Relaxed crystal structures

Mn4AsBr5 (C2), relaxed in r2SCAN+U+rVV10:
{"group": "C2", "cell": {"a": 12.506, "b": 6.603, "c": 7.441, "beta": 123.76}, "sites": [["Mn", "4c", 0.1152, 0.025, 0.2838], ["Mn", "4c", 0.4068, 0.9638, 0.1757], ["As", "2a", 0, 0.2894, 0], ["Br", "2b", 0, 0.1799, 0.5], ["Br", "4c", 0.1711, 0.8212, 0.0135], ["Br", "4c", 0.3559, 0.1722, 0.5159]]}

Mg2Mn2AsBr5 (Cmmm), relaxed in r2SCAN+U+rVV10:
{"group": "Cmmm", "cell": {"a": 16.546, "b": 5.457, "c": 5.386}, "sites": [["As", "2a", 0, 0, 0], ["Mn", "2b", 0.5, 0, 0], ["Mn", "2d", 0, 0, 0.5], ["Br", "2c", 0.5, 0, 0.5], ["Mg", "4g", 0.1585, 0, 0], ["Br", "4g", 0.3246, 0, 0], ["Br", "4h", 0.1651, 0, 0.5]]}

Mn4AsBr5 (C2), relaxed in r2SCAN+U+rVV10:
{"group": "C2", "cell": {"a": 17.544, "b": 5.778, "c": 8.272, "beta": 135.4}, "sites": [["Mn", "4c", 0.1591, 0.025, 0.2276], ["Mn", "4c", 0.4884, 0.0223, 0.2303], ["As", "2a", 0, 0.2832, 0], ["Br", "2b", 0, 0.279, 0.5], ["Br", "4c", 0.1778, 0.7802, 0.0057], ["Br", "4c", 0.3337, 0.2839, 0.4911]]}

K2CuMnBr6 (P21/c), relaxed in r2SCAN+U+rVV10:
{"group": "P2_1/n", "cell": {"a": 7.015, "b": 7.193, "c": 10.964, "beta": 88.49}, "sites": [["K", "4e", 0.9757, 0.0577, 0.2467], ["Mn", "2b", 0.5, 0, 0], ["Cu", "2c", 0, 0.5, 0], ["Br", "4e", 0.0563, 0.5054, 0.2677], ["Br", "4e", 0.7082, 0.3156, 0.0261], ["Br", "4e", 0.1863, 0.2105, 0.9712]]}

K2MnPdBr6 (P21/c), relaxed in r2SCAN+U+rVV10:
{"group": "P2_1/c", "cell": {"a": 10.126, "b": 7.328, "c": 7.573, "beta": 90.2}, "sites": [["K", "4e", 0.2595, 0.9808, 0.0654], ["Mn", "2c", 0, 0.5, 0], ["Pd", "2d", 0.5, 0.5, 0], ["Br", "4e", 0.2564, 0.0803, 0.4953], ["Br", "4e", 0.0372, 0.6999, 0.2992], ["Br", "4e", 0.464, 0.7312, 0.3021]]}

Rb2MnPdBr6 (P4/mbm), relaxed in r2SCAN+U+rVV10:
{"group": "P4/mbm", "cell": {"a": 7.369, "c": 10.619}, "sites": [["Rb", "4f", 0, 0.5, 0.2678], ["Mn", "2a", 0, 0, 0], ["Pd", "2b", 0, 0, 0.5], ["Br", "4e", 0, 0, 0.2538], ["Br", "4g", 0.1959, 0.6959, 0], ["Br", "4h", 0.2508, 0.7508, 0.5]]}

Rb2NiMnBr6 (P4/mbm), relaxed in r2SCAN+U+rVV10:
{"group": "P4/mbm", "cell": {"a": 7.303, "c": 10.589}, "sites": [["Rb", "4f", 0, 0.5, 0.2678], ["Mn", "2a", 0, 0, 0], ["Ni", "2b", 0, 0, 0.5], ["Br", "4e", 0, 0, 0.2587], ["Br", "4g", 0.1942, 0.6942, 0], ["Br", "4h", 0.2523, 0.7523, 0.5]]}

Tl2NiMnBr6 (P4/mbm), relaxed in r2SCAN+U+rVV10:
{"group": "P4/mbm", "cell": {"a": 7.222, "c": 10.504}, "sites": [["Tl", "4f", 0, 0.5, 0.2704], ["Mn", "2a", 0, 0, 0], ["Ni", "2b", 0, 0, 0.5], ["Br", "4e", 0, 0, 0.2583], ["Br", "4g", 0.1851, 0.6851, 0], ["Br", "4h", 0.2555, 0.7555, 0.5]]}
